Relaxed structures from a DFT study of an adlayer of CO on Si-terminated Mo3Si(110)

They can include metastable forms and reference structures, such as a clean host or a free molecule. Learned potentials proposed many of the starting structures, and made any amorphous part.

A slab (C10Mo48O10Si24), relaxed in rev-vdW-DF2 with the first 32 atoms held:
92
Lattice="11.9807 0 0 -3.9936 11.2955 0 0 0 22.5" pbc="T T F"
Si 5.99 0 6
Si 9.984 1.412 6
Si 1.997 2.824 6
Si 5.99 4.236 6
Si -1.997 5.648 6
Si 1.997 7.06 6
Si 5.99 8.472 6
Si -1.997 9.884 6
Mo 0.499 0.706 6.865
Mo 3.494 0.706 6.865
Mo -0.499 3.53 6.865
Mo 8.486 3.53 6.865
Mo 4.493 6.354 6.865
Mo 7.488 6.354 6.865
Mo 0.499 9.178 6.865
Mo 3.494 9.178 6.865
Mo 7.987 0.706 7.729
Mo 5.99 2.118 7.729
Mo 3.994 3.53 7.729
Mo 1.997 4.942 7.729
Mo 0 6.354 7.729
Mo -1.997 7.766 7.729
Mo 7.987 9.178 7.729
Mo 5.99 10.589 7.729
Mo 1.498 2.118 8.594
Mo 10.483 2.118 8.594
Mo 6.489 4.942 8.594
Mo 9.485 4.942 8.594
Mo 2.496 7.766 8.594
Mo 5.491 7.766 8.594
Mo -1.498 10.589 8.594
Mo 1.498 10.589 8.594
Si 3.995 1.419 9.433
Si 7.988 2.826 9.428
Si 0.003 4.238 9.424
Si 3.994 5.651 9.434
Si 7.986 7.057 9.434
Si -0.002 8.47 9.424
Si 3.993 9.881 9.428
Si 7.986 11.289 9.433
Mo 9.443 0.627 10.307
Mo 6.532 0.785 10.307
Mo 5.439 3.459 10.316
Mo 2.549 3.602 10.313
Mo 1.44 6.283 10.318
Mo -1.44 6.425 10.318
Mo -2.549 9.106 10.313
Mo 6.542 9.249 10.316
Mo 1.997 0.706 11.143
Mo 0.003 2.117 11.137
Mo 9.985 3.528 11.134
Mo 7.991 4.946 11.145
Mo 3.989 7.762 11.145
Mo 1.996 9.179 11.134
Mo -0.003 10.59 11.137
Mo 5.99 6.354 11.154
Mo 7.604 2.247 12.221
Mo 0.392 4.793 12.25
Mo 3.577 5.087 12.236
Mo 8.404 7.62 12.236
Mo -0.392 7.915 12.249
Mo 4.376 10.46 12.221
Mo 4.404 1.988 12.263
Mo 7.577 10.72 12.263
Si 6.022 0.059 12.646
Si 9.952 1.353 12.646
Si 2.039 2.88 12.653
Si 5.972 4.214 12.716
Si -1.948 5.705 12.657
Si 1.948 7.002 12.657
Si 6.009 8.493 12.716
Si -2.039 9.828 12.653
C 7.603 2.163 14.233
C 3.501 4.992 14.245
C 8.479 7.715 14.245
C 4.378 10.543 14.233
C 4.375 1.916 14.287
C 0.358 4.789 14.275
C -0.358 7.926 14.274
C 7.606 10.792 14.287
C 6.489 4.782 14.431
C 5.489 7.923 14.43
O 4.353 1.866 15.441
O 7.615 2.137 15.391
O 0.321 4.763 15.428
O 3.472 4.951 15.403
O 8.508 7.755 15.403
O -0.32 7.956 15.428
O 4.367 10.568 15.391
O 7.628 10.842 15.441
O 6.834 5.083 15.483
O 5.142 7.62 15.48

A slab (C10Mo48O10Si24), relaxed in rev-vdW-DF2 with the first 32 atoms held:
92
Lattice="11.9807 0 0 -3.9936 11.2955 0 0 0 22.5" pbc="T T F"
Si 5.99 0 6
Si 9.984 1.412 6
Si 1.997 2.824 6
Si 5.99 4.236 6
Si -1.997 5.648 6
Si 1.997 7.06 6
Si 5.99 8.472 6
Si -1.997 9.884 6
Mo 0.499 0.706 6.865
Mo 3.494 0.706 6.865
Mo -0.499 3.53 6.865
Mo 8.486 3.53 6.865
Mo 4.493 6.354 6.865
Mo 7.488 6.354 6.865
Mo 0.499 9.178 6.865
Mo 3.494 9.178 6.865
Mo 7.987 0.706 7.729
Mo 5.99 2.118 7.729
Mo 3.994 3.53 7.729
Mo 1.997 4.942 7.729
Mo 0 6.354 7.729
Mo -1.997 7.766 7.729
Mo 7.987 9.178 7.729
Mo 5.99 10.589 7.729
Mo 1.498 2.118 8.594
Mo 10.483 2.118 8.594
Mo 6.489 4.942 8.594
Mo 9.485 4.942 8.594
Mo 2.496 7.766 8.594
Mo 5.491 7.766 8.594
Mo -1.498 10.589 8.594
Mo 1.498 10.589 8.594
Si 3.992 1.414 9.431
Si 7.981 2.824 9.424
Si 0.006 4.235 9.424
Si 3.996 5.646 9.431
Si 7.99 7.062 9.435
Si 0.003 8.471 9.427
Si 3.991 9.885 9.427
Si 7.985 11.293 9.435
Mo 9.426 0.637 10.308
Mo 6.528 0.789 10.319
Mo 5.432 3.458 10.326
Mo 2.555 3.601 10.325
Mo 1.459 6.27 10.319
Mo -1.439 6.422 10.308
Mo -2.548 9.108 10.308
Mo 6.542 9.247 10.308
Mo 1.995 0.707 11.147
Mo 0 2.113 11.137
Mo 9.984 3.53 11.134
Mo 7.988 4.946 11.137
Mo 5.993 6.353 11.147
Mo 3.995 7.766 11.143
Mo 1.997 9.178 11.133
Mo -0.001 10.589 11.143
Mo 7.596 2.273 12.246
Mo 0.391 4.786 12.246
Mo 8.423 7.638 12.241
Mo -0.375 7.894 12.223
Mo 4.369 10.46 12.223
Mo 7.553 10.718 12.241
Mo 4.394 1.976 12.271
Mo 3.593 5.083 12.271
Si 9.939 1.357 12.647
Si -1.952 5.702 12.647
Si 6.025 0.063 12.655
Si 2.038 2.88 12.662
Si 5.95 4.179 12.662
Si 1.963 6.996 12.654
Si 6.008 8.493 12.712
Si -2.014 9.862 12.711
C -0.318 7.794 14.234
C 4.317 10.553 14.235
C 4.456 2.029 14.29
C 7.616 2.328 14.271
C 0.37 4.724 14.27
C 3.529 5.03 14.29
C 8.497 7.627 14.254
C 7.485 10.729 14.254
C 5.578 7.895 14.446
C -1.571 10.45 14.446
O 4.482 2.045 15.445
O 7.648 2.387 15.423
O 0.336 4.66 15.422
O 3.501 5.014 15.445
O 8.538 7.623 15.412
O -0.27 7.762 15.391
O 4.274 10.58 15.392
O 7.449 10.733 15.413
O 5.314 7.536 15.502
O -1.294 10.799 15.502

A slab (C10Mo48O10Si24), relaxed in rev-vdW-DF2 with the first 32 atoms held:
92
Lattice="11.9807 0 0 -3.9936 11.2955 0 0 0 22.5" pbc="T T F"
Si 5.99 0 6
Si 9.984 1.412 6
Si 1.997 2.824 6
Si 5.99 4.236 6
Si -1.997 5.648 6
Si 1.997 7.06 6
Si 5.99 8.472 6
Si -1.997 9.884 6
Mo 0.499 0.706 6.865
Mo 3.494 0.706 6.865
Mo -0.499 3.53 6.865
Mo 8.486 3.53 6.865
Mo 4.493 6.354 6.865
Mo 7.488 6.354 6.865
Mo 0.499 9.178 6.865
Mo 3.494 9.178 6.865
Mo 7.987 0.706 7.729
Mo 5.99 2.118 7.729
Mo 3.994 3.53 7.729
Mo 1.997 4.942 7.729
Mo 0 6.354 7.729
Mo -1.997 7.766 7.729
Mo 7.987 9.178 7.729
Mo 5.99 10.589 7.729
Mo 1.498 2.118 8.594
Mo 10.483 2.118 8.594
Mo 6.489 4.942 8.594
Mo 9.485 4.942 8.594
Mo 2.496 7.766 8.594
Mo 5.491 7.766 8.594
Mo -1.498 10.589 8.594
Mo 1.498 10.589 8.594
Si 7.99 2.817 9.421
Si 0.005 4.238 9.426
Si 3.989 5.646 9.421
Si 7.992 7.063 9.424
Si -0.009 8.473 9.429
Si 3.995 9.892 9.415
Si 0.029 0.013 9.463
Si 3.969 1.4 9.467
Mo 9.447 0.622 10.324
Mo 6.533 0.781 10.317
Mo 5.447 3.453 10.298
Mo 2.553 3.588 10.312
Mo 1.432 6.29 10.315
Mo -1.449 6.424 10.318
Mo -2.556 9.117 10.326
Mo 6.54 9.25 10.307
Mo 9.985 3.532 11.119
Mo 7.99 4.933 11.139
Mo 5.991 6.353 11.126
Mo 3.99 7.776 11.126
Mo 1.994 9.179 11.121
Mo -0.013 2.126 11.152
Mo 0.013 10.587 11.159
Mo 2 0.713 11.436
Mo 7.629 2.248 12.221
Mo 0.385 4.812 12.248
Mo 3.61 5.157 12.222
Mo 4.363 10.432 12.233
Mo 4.473 2.055 12.287
Mo 8.358 7.571 12.265
Mo -0.387 7.894 12.256
Mo 7.526 10.683 12.276
Si 1.954 7.027 12.644
Si 6.012 8.517 12.648
Si 6.022 0.065 12.664
Si 9.964 1.358 12.663
Si 2.114 3.058 12.671
Si 5.998 4.232 12.709
Si -1.953 5.696 12.655
Si -2.098 9.666 12.679
C 1.96 0.731 13.451
C 7.716 2.146 14.232
C 3.509 5.216 14.234
C 4.534 2.133 14.304
C 0.346 4.792 14.273
C 8.425 7.584 14.283
C -0.358 7.91 14.281
C 4.274 10.363 14.257
C 7.408 10.583 14.29
C 6.422 4.785 14.469
O 1.948 0.743 14.627
O 7.777 2.114 15.389
O 0.313 4.763 15.427
O 3.471 5.268 15.39
O 8.454 7.582 15.438
O -0.328 7.936 15.435
O 4.203 10.285 15.406
O 7.34 10.536 15.441
O 4.587 2.19 15.457
O 6.678 5.092 15.541

A slab (C12Mo48O12Si24), relaxed in rev-vdW-DF2 with the first 32 atoms held:
96
Lattice="11.9807 0 0 -3.9936 11.2955 0 0 0 22.5" pbc="T T F"
Si 5.99 0 6
Si 9.984 1.412 6
Si 1.997 2.824 6
Si 5.99 4.236 6
Si -1.997 5.648 6
Si 1.997 7.06 6
Si 5.99 8.472 6
Si -1.997 9.884 6
Mo 0.499 0.706 6.865
Mo 3.494 0.706 6.865
Mo -0.499 3.53 6.865
Mo 8.486 3.53 6.865
Mo 4.493 6.354 6.865
Mo 7.488 6.354 6.865
Mo 0.499 9.178 6.865
Mo 3.494 9.178 6.865
Mo 7.987 0.706 7.729
Mo 5.99 2.118 7.729
Mo 3.994 3.53 7.729
Mo 1.997 4.942 7.729
Mo 0 6.354 7.729
Mo -1.997 7.766 7.729
Mo 7.987 9.178 7.729
Mo 5.99 10.589 7.729
Mo 1.498 2.118 8.594
Mo 10.483 2.118 8.594
Mo 6.489 4.942 8.594
Mo 9.485 4.942 8.594
Mo 2.496 7.766 8.594
Mo 5.491 7.766 8.594
Mo -1.498 10.589 8.594
Mo 1.498 10.589 8.594
Si 3.994 1.415 9.435
Si 7.987 2.825 9.428
Si -0.003 4.234 9.43
Si 3.995 5.647 9.446
Si 7.993 7.07 9.434
Si -0.001 8.473 9.424
Si 3.997 9.881 9.431
Si -3.993 11.294 9.439
Mo 9.439 0.634 10.302
Mo 6.527 0.79 10.306
Mo 5.449 3.481 10.337
Mo 2.559 3.59 10.311
Mo 1.457 6.276 10.301
Mo -1.476 6.456 10.326
Mo -2.545 9.12 10.311
Mo 6.57 9.23 10.332
Mo 9.993 3.519 11.14
Mo 8.023 4.944 11.103
Mo 5.983 6.385 11.121
Mo 3.972 7.764 11.146
Mo 1.988 9.183 11.131
Mo 0.002 10.599 11.139
Mo 2.001 0.707 11.156
Mo 0.004 2.105 11.15
Mo 4.413 1.965 12.247
Mo 7.594 2.271 12.211
Mo 0.41 4.808 12.221
Mo -0.36 7.912 12.23
Mo 4.366 10.485 12.226
Mo 3.575 5.044 12.252
Mo 7.566 10.717 12.27
Mo 8.402 7.542 12.421
Si 6.029 0.061 12.645
Si 9.933 1.346 12.65
Si 1.97 6.986 12.649
Si 2.019 2.837 12.719
Si -1.879 5.688 12.664
Si 5.954 8.549 12.723
Si -1.997 9.883 12.723
Si 5.941 4.169 12.763
C 7.175 5.999 12.929
O 6.735 5.305 13.967
C 7.602 2.437 14.223
C 0.426 4.902 14.233
C -0.252 7.861 14.24
C 4.316 10.629 14.235
C 4.506 1.982 14.257
C 3.688 5.021 14.261
C 7.503 10.695 14.278
C 8.544 7.636 14.41
C 1.542 2.288 14.454
C 5.514 7.975 14.465
C -1.508 10.421 14.452
O 4.547 1.981 15.416
O 7.639 2.547 15.373
O 0.418 4.934 15.39
O 3.727 5.014 15.419
O -0.172 7.854 15.396
O 4.269 10.698 15.391
O 7.457 10.675 15.437
O 1.232 1.989 15.517
O 5.206 7.74 15.542
O -1.194 10.697 15.52
O 8.603 7.661 15.564

A slab (C12Mo48O12Si24), relaxed in rev-vdW-DF2 with the first 32 atoms held:
96
Lattice="11.9807 0 0 -3.9936 11.2955 0 0 0 22.5" pbc="T T F"
Si 5.99 0 6
Si 9.984 1.412 6
Si 1.997 2.824 6
Si 5.99 4.236 6
Si -1.997 5.648 6
Si 1.997 7.06 6
Si 5.99 8.472 6
Si -1.997 9.884 6
Mo 0.499 0.706 6.865
Mo 3.494 0.706 6.865
Mo -0.499 3.53 6.865
Mo 8.486 3.53 6.865
Mo 4.493 6.354 6.865
Mo 7.488 6.354 6.865
Mo 0.499 9.178 6.865
Mo 3.494 9.178 6.865
Mo 7.987 0.706 7.729
Mo 5.99 2.118 7.729
Mo 3.994 3.53 7.729
Mo 1.997 4.942 7.729
Mo 0 6.354 7.729
Mo -1.997 7.766 7.729
Mo 7.987 9.178 7.729
Mo 5.99 10.589 7.729
Mo 1.498 2.118 8.594
Mo 10.483 2.118 8.594
Mo 6.489 4.942 8.594
Mo 9.485 4.942 8.594
Mo 2.496 7.766 8.594
Mo 5.491 7.766 8.594
Mo -1.498 10.589 8.594
Mo 1.498 10.589 8.594
Si 3.992 1.424 9.438
Si 7.992 2.823 9.434
Si 3.997 5.645 9.432
Si 8.003 7.069 9.43
Si -0.009 8.468 9.416
Si 3.996 9.888 9.424
Si 0.009 0.03 9.471
Si -0.007 4.208 9.463
Mo 9.453 0.633 10.302
Mo 6.512 0.792 10.304
Mo 5.459 3.478 10.339
Mo 2.546 3.587 10.316
Mo 1.449 6.278 10.298
Mo -1.463 6.444 10.34
Mo -2.55 9.126 10.318
Mo 6.572 9.226 10.309
Mo 8.024 4.943 11.095
Mo 5.994 6.391 11.111
Mo 3.972 7.768 11.124
Mo 1.981 9.184 11.127
Mo 0.002 10.597 11.128
Mo 2.015 0.695 11.166
Mo 9.984 3.53 11.166
Mo 0.005 2.102 11.428
Mo 7.577 2.272 12.212
Mo 3.635 5.114 12.226
Mo -0.357 7.942 12.228
Mo 4.326 10.435 12.217
Mo 4.424 1.978 12.283
Mo 0.461 4.86 12.271
Mo 7.54 10.635 12.285
Mo 8.428 7.528 12.411
Si 6.015 0.065 12.643
Si 1.978 7.012 12.643
Si 9.807 1.236 12.661
Si 2.185 2.99 12.679
Si -1.856 5.683 12.69
Si 5.95 8.518 12.707
Si -1.987 9.889 12.739
Si 5.959 4.175 12.764
C 7.199 5.991 12.918
C 0.004 2.09 13.443
O 6.758 5.304 13.962
C 7.608 2.44 14.224
C 3.761 5.075 14.232
C -0.268 7.972 14.241
C 4.211 10.557 14.226
C 4.489 1.99 14.303
C 0.568 4.966 14.286
C 7.408 10.541 14.284
C 8.588 7.581 14.403
C 5.556 7.958 14.473
C -1.682 10.586 14.463
O 0.019 2.09 14.621
O 7.653 2.546 15.374
O 0.615 5.023 15.438
O 3.82 5.074 15.389
O -0.192 8.028 15.395
O 7.315 10.473 15.438
O 4.129 10.613 15.38
O 4.526 1.997 15.458
O -1.576 11.057 15.502
O 8.652 7.581 15.556
O 5.296 7.74 15.565

A slab (C12Mo48O12Si24), relaxed in rev-vdW-DF2 with the first 32 atoms held:
96
Lattice="11.9807 0 0 -3.9936 11.2955 0 0 0 22.5" pbc="T T F"
Si 5.99 0 6
Si 9.984 1.412 6
Si 1.997 2.824 6
Si 5.99 4.236 6
Si -1.997 5.648 6
Si 1.997 7.06 6
Si 5.99 8.472 6
Si -1.997 9.884 6
Mo 0.499 0.706 6.865
Mo 3.494 0.706 6.865
Mo -0.499 3.53 6.865
Mo 8.486 3.53 6.865
Mo 4.493 6.354 6.865
Mo 7.488 6.354 6.865
Mo 0.499 9.178 6.865
Mo 3.494 9.178 6.865
Mo 7.987 0.706 7.729
Mo 5.99 2.118 7.729
Mo 3.994 3.53 7.729
Mo 1.997 4.942 7.729
Mo 0 6.354 7.729
Mo -1.997 7.766 7.729
Mo 7.987 9.178 7.729
Mo 5.99 10.589 7.729
Mo 1.498 2.118 8.594
Mo 10.483 2.118 8.594
Mo 6.489 4.942 8.594
Mo 9.485 4.942 8.594
Mo 2.496 7.766 8.594
Mo 5.491 7.766 8.594
Mo -1.498 10.589 8.594
Mo 1.498 10.589 8.594
Si 3.994 1.415 9.435
Si 7.987 2.825 9.429
Si -0.003 4.234 9.43
Si 3.995 5.647 9.445
Si 7.993 7.07 9.434
Si -0.001 8.472 9.424
Si 3.997 9.882 9.431
Si -3.993 11.294 9.438
Mo 9.44 0.634 10.302
Mo 6.528 0.79 10.306
Mo 5.449 3.481 10.337
Mo 2.559 3.59 10.311
Mo 1.458 6.275 10.301
Mo -1.475 6.455 10.326
Mo -2.545 9.12 10.312
Mo 6.57 9.23 10.332
Mo 0.004 2.105 11.15
Mo 9.993 3.519 11.141
Mo 8.023 4.944 11.104
Mo 5.984 6.385 11.121
Mo 3.972 7.764 11.145
Mo 1.988 9.183 11.131
Mo 0.002 10.599 11.139
Mo 2.001 0.707 11.155
Mo 4.412 1.964 12.247
Mo 7.594 2.271 12.212
Mo 0.411 4.809 12.222
Mo -0.359 7.913 12.229
Mo 4.366 10.484 12.225
Mo 3.576 5.044 12.252
Mo 7.566 10.716 12.27
Mo 8.404 7.541 12.42
Si 6.029 0.062 12.645
Si 1.97 6.986 12.648
Si 9.933 1.345 12.651
Si 2.02 2.836 12.719
Si -1.877 5.687 12.664
Si 5.954 8.548 12.722
Si -1.996 9.883 12.723
Si 5.941 4.169 12.763
C 7.177 5.997 12.929
O 6.736 5.304 13.966
C 7.593 2.433 14.224
C 0.433 4.909 14.233
C -0.249 7.868 14.239
C 4.31 10.626 14.235
C 4.492 1.982 14.258
C 3.692 5.026 14.261
C 7.495 10.686 14.278
C 1.515 2.285 14.446
C 8.55 7.631 14.41
C 5.525 7.977 14.468
C -1.523 10.423 14.456
O 4.526 1.98 15.417
O 7.626 2.54 15.375
O 0.428 4.946 15.391
O 3.734 5.022 15.418
O -0.167 7.867 15.395
O 4.26 10.693 15.39
O 7.443 10.66 15.437
O 1.176 1.989 15.5
O 5.226 7.747 15.549
O -1.229 10.704 15.529
O 8.612 7.654 15.564

A slab (C12Mo48O12Si24), relaxed in rev-vdW-DF2 with the first 32 atoms held:
96
Lattice="11.9807 0 0 -3.9936 11.2955 0 0 0 22.5" pbc="T T F"
Si 5.99 0 6
Si 9.984 1.412 6
Si 1.997 2.824 6
Si 5.99 4.236 6
Si -1.997 5.648 6
Si 1.997 7.06 6
Si 5.99 8.472 6
Si -1.997 9.884 6
Mo 0.499 0.706 6.865
Mo 3.494 0.706 6.865
Mo -0.499 3.53 6.865
Mo 8.486 3.53 6.865
Mo 4.493 6.354 6.865
Mo 7.488 6.354 6.865
Mo 0.499 9.178 6.865
Mo 3.494 9.178 6.865
Mo 7.987 0.706 7.729
Mo 5.99 2.118 7.729
Mo 3.994 3.53 7.729
Mo 1.997 4.942 7.729
Mo 0 6.354 7.729
Mo -1.997 7.766 7.729
Mo 7.987 9.178 7.729
Mo 5.99 10.589 7.729
Mo 1.498 2.118 8.594
Mo 10.483 2.118 8.594
Mo 6.489 4.942 8.594
Mo 9.485 4.942 8.594
Mo 2.496 7.766 8.594
Mo 5.491 7.766 8.594
Mo -1.498 10.589 8.594
Mo 1.498 10.589 8.594
Si 0.002 0 9.427
Si 3.998 1.419 9.429
Si 7.989 2.826 9.431
Si 0.001 4.245 9.438
Si 3.995 5.65 9.431
Si 7.996 7.072 9.428
Si 0 8.473 9.427
Si 4.002 9.887 9.438
Mo 9.429 0.637 10.314
Mo 6.527 0.774 10.308
Mo 5.449 3.47 10.34
Mo 2.548 3.588 10.308
Mo 1.451 6.278 10.314
Mo -1.474 6.441 10.329
Mo -2.543 9.112 10.311
Mo 6.564 9.229 10.328
Mo 2.002 0.711 11.14
Mo 0.006 2.114 11.143
Mo 8.021 4.944 11.106
Mo 5.981 6.387 11.106
Mo 1.992 9.182 11.143
Mo 0.003 10.596 11.139
Mo 9.994 3.526 11.153
Mo 3.987 7.773 11.153
Mo 7.57 2.274 12.199
Mo 3.614 5.071 12.199
Mo -0.393 7.926 12.226
Mo 7.604 10.743 12.227
Mo 4.388 1.97 12.269
Mo 0.445 4.82 12.273
Mo 4.396 10.497 12.273
Mo 8.338 7.556 12.444
Si 6.037 0.076 12.656
Si 9.967 1.399 12.714
Si 2.053 2.893 12.657
Si -1.873 5.716 12.676
Si 1.99 7.039 12.714
Si 6.013 8.611 12.676
Si -1.986 9.898 12.717
Si 5.945 4.172 12.753
C 7.199 5.945 12.933
O 6.725 5.275 13.972
C 7.473 2.394 14.199
C 3.76 5.017 14.199
C -0.445 7.83 14.227
C 7.529 10.659 14.227
C 4.408 1.995 14.287
C 0.55 4.827 14.29
C 4.368 10.599 14.29
C 10.369 2.034 14.441
C 2.459 7.627 14.44
C 8.383 7.617 14.444
C -1.565 10.495 14.449
O 4.413 2.001 15.443
O 7.449 2.473 15.357
O 0.618 4.844 15.445
O 3.843 5.019 15.357
O -0.453 7.792 15.388
O 7.496 10.637 15.388
O 4.361 10.669 15.445
O 10.63 2.457 15.472
O 2.777 8.011 15.471
O -1.318 10.848 15.511
O 8.386 7.619 15.597

A slab (C16Mo48O16Si24), relaxed in rev-vdW-DF2 with the first 32 atoms held:
104
Lattice="11.9807 0 0 -3.9936 11.2955 0 0 0 22.5" pbc="T T F"
Si 5.99 0 6
Si 9.984 1.412 6
Si 1.997 2.824 6
Si 5.99 4.236 6
Si -1.997 5.648 6
Si 1.997 7.06 6
Si 5.99 8.472 6
Si -1.997 9.884 6
Mo 0.499 0.706 6.865
Mo 3.494 0.706 6.865
Mo -0.499 3.53 6.865
Mo 8.486 3.53 6.865
Mo 4.493 6.354 6.865
Mo 7.488 6.354 6.865
Mo 0.499 9.178 6.865
Mo 3.494 9.178 6.865
Mo 7.987 0.706 7.729
Mo 5.99 2.118 7.729
Mo 3.994 3.53 7.729
Mo 1.997 4.942 7.729
Mo 0 6.354 7.729
Mo -1.997 7.766 7.729
Mo 7.987 9.178 7.729
Mo 5.99 10.589 7.729
Mo 1.498 2.118 8.594
Mo 10.483 2.118 8.594
Mo 6.489 4.942 8.594
Mo 9.485 4.942 8.594
Mo 2.496 7.766 8.594
Mo 5.491 7.766 8.594
Mo -1.498 10.589 8.594
Mo 1.498 10.589 8.594
Si 3.997 1.418 9.44
Si 7.983 2.82 9.447
Si -0.003 4.239 9.448
Si 3.982 5.635 9.45
Si 7.989 7.066 9.438
Si -0.007 8.469 9.447
Si 3.997 9.885 9.45
Si 7.984 11.284 9.451
Mo 9.462 0.631 10.316
Mo 6.51 0.751 10.321
Mo 2.527 3.562 10.325
Mo 1.463 6.281 10.327
Mo -1.483 6.435 10.306
Mo -2.559 9.115 10.336
Mo 6.54 9.201 10.344
Mo 5.432 3.494 10.352
Mo 1.996 0.697 11.108
Mo -0.03 2.127 11.119
Mo 8.031 4.94 11.105
Mo 5.999 6.346 11.087
Mo 3.97 7.76 11.105
Mo 2 9.165 11.118
Mo -0.025 10.595 11.112
Mo 9.987 3.525 11.153
Mo 4.382 1.955 12.208
Mo 7.538 2.234 12.207
Mo 0.467 4.796 12.249
Mo 4.394 10.495 12.216
Mo 3.689 5.079 12.379
Mo 8.306 7.593 12.393
Mo -0.389 7.941 12.38
Mo 7.607 10.802 12.385
Si 9.876 1.428 12.731
Si -1.9 5.62 12.722
Si 1.98 6.992 12.729
Si -2.014 9.876 12.743
Si 6.027 0.054 12.774
Si 2.058 2.867 12.78
Si 5.977 4.081 12.804
Si 5.963 8.613 12.804
C 0.784 1.099 12.907
C 7.26 5.927 12.905
C 4.693 6.793 12.889
C 0.785 9.55 12.903
O 6.816 5.229 13.936
O 5.152 7.471 13.942
O 1.253 1.746 13.976
O 1.235 10.212 13.971
C 4.301 1.8 14.211
C 7.412 2.298 14.207
C 0.59 4.66 14.242
C 4.246 10.401 14.217
C 3.822 4.869 14.357
C 8.204 7.729 14.375
C -0.522 7.753 14.355
C 7.423 10.649 14.36
C 10.302 1.962 14.488
C 9.662 5.202 14.505
C 2.355 7.501 14.518
C -1.646 10.41 14.52
O 4.261 1.712 15.366
O 7.353 2.336 15.368
O 0.662 4.605 15.402
O 4.169 10.366 15.374
O 3.915 4.807 15.509
O -0.584 7.662 15.509
O 8.139 7.755 15.53
O 7.341 10.608 15.516
O 10.492 2.256 15.577
O 9.475 4.983 15.612
O 2.508 7.699 15.631
O -1.509 10.626 15.633

A slab (C16Mo48O16Si24), relaxed in rev-vdW-DF2 with the first 32 atoms held:
104
Lattice="11.9807 0 0 -3.9936 11.2955 0 0 0 22.5" pbc="T T F"
Si 5.99 0 6
Si 9.984 1.412 6
Si 1.997 2.824 6
Si 5.99 4.236 6
Si -1.997 5.648 6
Si 1.997 7.06 6
Si 5.99 8.472 6
Si -1.997 9.884 6
Mo 0.499 0.706 6.865
Mo 3.494 0.706 6.865
Mo -0.499 3.53 6.865
Mo 8.486 3.53 6.865
Mo 4.493 6.354 6.865
Mo 7.488 6.354 6.865
Mo 0.499 9.178 6.865
Mo 3.494 9.178 6.865
Mo 7.987 0.706 7.729
Mo 5.99 2.118 7.729
Mo 3.994 3.53 7.729
Mo 1.997 4.942 7.729
Mo 0 6.354 7.729
Mo -1.997 7.766 7.729
Mo 7.987 9.178 7.729
Mo 5.99 10.589 7.729
Mo 1.498 2.118 8.594
Mo 10.483 2.118 8.594
Mo 6.489 4.942 8.594
Mo 9.485 4.942 8.594
Mo 2.496 7.766 8.594
Mo 5.491 7.766 8.594
Mo -1.498 10.589 8.594
Mo 1.498 10.589 8.594
Si 3.997 1.419 9.433
Si -0.001 4.238 9.443
Si 3.988 5.637 9.442
Si 7.992 7.067 9.435
Si -0.002 8.477 9.448
Si 3.998 9.886 9.44
Si 7.982 11.29 9.443
Si 7.987 2.826 9.453
Mo 9.475 0.626 10.32
Mo 6.524 0.773 10.292
Mo 2.531 3.57 10.325
Mo 1.489 6.271 10.314
Mo -1.473 6.435 10.303
Mo -2.58 9.14 10.325
Mo 6.546 9.207 10.345
Mo 5.424 3.506 10.361
Mo 2.013 0.68 11.104
Mo -0.017 2.124 11.11
Mo 9.995 3.533 11.15
Mo 8.029 4.949 11.107
Mo 5.991 6.362 11.081
Mo 3.949 7.774 11.1
Mo 0.017 10.599 11.148
Mo 1.99 9.201 11.158
Mo 4.354 1.972 12.219
Mo 7.523 2.218 12.221
Mo 0.477 4.814 12.238
Mo -0.441 7.868 12.24
Mo 4.419 10.475 12.221
Mo 3.684 5.104 12.376
Mo 8.303 7.614 12.388
Mo 7.635 10.807 12.385
Si 6.015 0.039 12.717
Si 9.884 1.44 12.724
Si -1.891 5.64 12.711
Si 1.922 7.071 12.716
Si -1.935 9.844 12.728
Si 2.044 2.883 12.772
Si 5.982 4.096 12.805
Si 5.98 8.605 12.799
C 0.773 1.117 12.905
C 7.28 5.924 12.895
C 4.696 6.799 12.886
O 6.82 5.242 13.934
O 5.155 7.473 13.938
O 1.243 1.766 13.97
C 4.202 1.992 14.216
C 7.409 2.294 14.218
C 0.593 4.701 14.234
C -0.512 7.764 14.234
C 4.477 10.391 14.219
C 3.805 4.94 14.357
C 8.189 7.757 14.369
C 7.498 10.676 14.364
C 10.307 1.986 14.476
C 9.665 5.231 14.502
C 2.344 7.497 14.507
C -1.637 10.406 14.498
C 1.662 10.802 14.482
O 4.115 1.969 15.374
O 7.341 2.319 15.38
O 0.658 4.655 15.394
O -0.569 7.684 15.395
O 4.495 10.353 15.381
O 3.895 4.919 15.51
O 8.113 7.781 15.524
O 7.453 10.666 15.521
O 10.483 2.285 15.566
O 9.483 5.027 15.612
O 2.509 7.703 15.619
O 1.453 10.475 15.56
O -1.487 10.65 15.606
